Relaxed structures: GaAs0.25Sb0.75/Al0.4375Ga0.5625As0.4375Sb0.5625 on GaSb(001)

Each layer is strained to the substrate's lattice, and an alloy is one quasirandom cell.

Bulk Al0.4375Ga0.5625As0.4375Sb0.5625, strained in its (001) plane (7 Al, 7 As, 9 Ga and 9 Sb atoms), relaxed in r2SCAN+rVV10:
32
Lattice="8.6394 0 0 0 8.6394 0 0 0 11.4892" pbc="T T T"
Al 0.012 4.309 0.537
Ga 8.635 0.027 0.721
Ga 4.31 4.194 0.654
Ga 4.326 0.105 0.793
As 6.506 0.038 2.102
As 2.136 0.051 2.088
Sb 2.133 4.285 2.107
Sb 6.505 4.296 2.117
Al 2.151 6.606 3.442
Ga 6.479 6.609 3.495
Ga 6.583 2.043 3.582
Ga 2.064 2.063 3.556
As 0.024 2.091 4.987
Sb 4.305 2.107 5.008
Sb 0.011 6.519 5.003
Sb 4.3 6.535 5.005
Al 0.011 4.178 6.345
Al 0.102 0.115 6.486
Ga 4.317 4.317 6.464
Ga 4.211 0.006 6.596
Sb 6.5 0.027 7.941
Sb 6.514 4.279 7.947
As 2.119 0.039 7.97
Sb 2.131 4.293 7.957
Al 2.044 6.601 9.348
Al 2.153 2.049 9.447
Al 6.61 6.496 9.433
Ga 6.472 2.127 9.498
As 0.004 2.118 10.789
As 4.308 2.108 10.795
As 0.027 6.531 10.812
Sb 4.309 6.509 10.802

A superlattice of the two layers (9 Al, 16 As, 39 Ga and 32 Sb atoms), relaxed in r2SCAN:
96
Lattice="8.6394 0 0 0 8.6394 0 0 0 34.9096" pbc="T T T"
Ga 0.004 4.219 0.583
Ga 0.082 0.07 0.75
Ga 4.318 4.292 0.695
Ga 4.213 0.036 0.869
As 2.11 0.033 2.227
Sb 6.507 0.028 2.225
Sb 2.122 4.294 2.163
Sb 6.519 4.282 2.164
Ga 2.125 6.566 3.585
Ga 2.066 2.082 3.67
Ga 6.587 2.164 3.75
Ga 6.51 6.465 3.658
As 0.02 2.149 5.133
Sb 4.311 2.15 5.119
Sb 4.304 6.487 5.122
Sb 0.014 6.485 5.176
Ga 4.321 0.017 6.645
Ga 0.002 0.12 6.584
Ga 0.014 4.195 6.574
Ga 4.307 4.3 6.631
Sb 2.149 0.046 8.133
Sb 6.493 0.047 8.134
Sb 2.149 4.265 8.129
Sb 6.491 4.273 8.136
Ga 2.144 6.47 9.554
Ga 6.497 6.491 9.585
Ga 6.474 2.146 9.749
Ga 2.164 2.161 9.729
As 0.02 2.15 11.076
As 4.299 2.152 11.079
Sb 0.02 6.483 11.084
Sb 4.301 6.483 11.081
Ga 0.094 0.102 12.507
Ga 4.221 0.122 12.522
Ga 0.008 4.211 12.468
Ga 4.314 4.196 12.492
As 2.146 0.067 13.939
Sb 6.488 0.055 13.929
Sb 2.148 4.282 14.002
Sb 6.495 4.264 13.997
Ga 2.169 6.622 15.331
Ga 6.468 6.515 15.398
Ga 2.074 2.046 15.467
Ga 6.586 2.119 15.544
As 0.022 2.085 16.919
Sb 4.317 2.111 16.922
Sb 0.014 6.528 16.867
Sb 4.307 6.537 16.921
Al 0.012 4.206 18.214
Ga 8.638 0.07 18.411
Ga 4.307 4.305 18.35
Ga 4.325 0.028 18.521
As 2.127 0.043 19.798
As 6.515 0.035 19.81
Sb 2.123 4.298 19.798
Sb 6.512 4.306 19.808
Al 2.125 6.605 21.153
Ga 6.512 6.611 21.203
Ga 6.564 2.05 21.279
Ga 2.081 2.069 21.251
As 0.023 2.098 22.67
Sb 4.303 2.112 22.717
Sb 0.015 6.521 22.736
Sb 4.303 6.534 22.683
Al 0.011 4.172 24.049
Al 0.103 0.129 24.186
Ga 4.317 4.326 24.16
Ga 4.212 0 24.287
Sb 6.498 0.031 25.635
Sb 6.512 4.283 25.641
As 2.121 0.044 25.664
Sb 2.133 4.295 25.652
Al 2.043 6.604 27.038
Al 2.155 2.054 27.14
Al 6.609 6.499 27.124
Ga 6.47 2.132 27.19
As 0.005 2.121 28.479
As 4.306 2.114 28.485
As 0.026 6.53 28.495
Sb 4.308 6.509 28.491
Al 0.012 4.314 29.714
Ga 4.308 4.194 29.838
Ga 8.635 0.023 29.893
Ga 4.325 0.109 29.964
As 6.506 0.041 31.269
As 2.134 0.052 31.257
Sb 2.128 4.287 31.288
Sb 6.507 4.298 31.294
Al 2.167 6.613 32.612
Ga 2.042 2.057 32.731
Ga 6.466 6.617 32.663
Ga 6.597 2.041 32.753
Sb 4.303 2.098 34.148
Sb 0.012 6.526 34.138
As 0.017 2.086 34.179
Sb 4.301 6.546 34.196
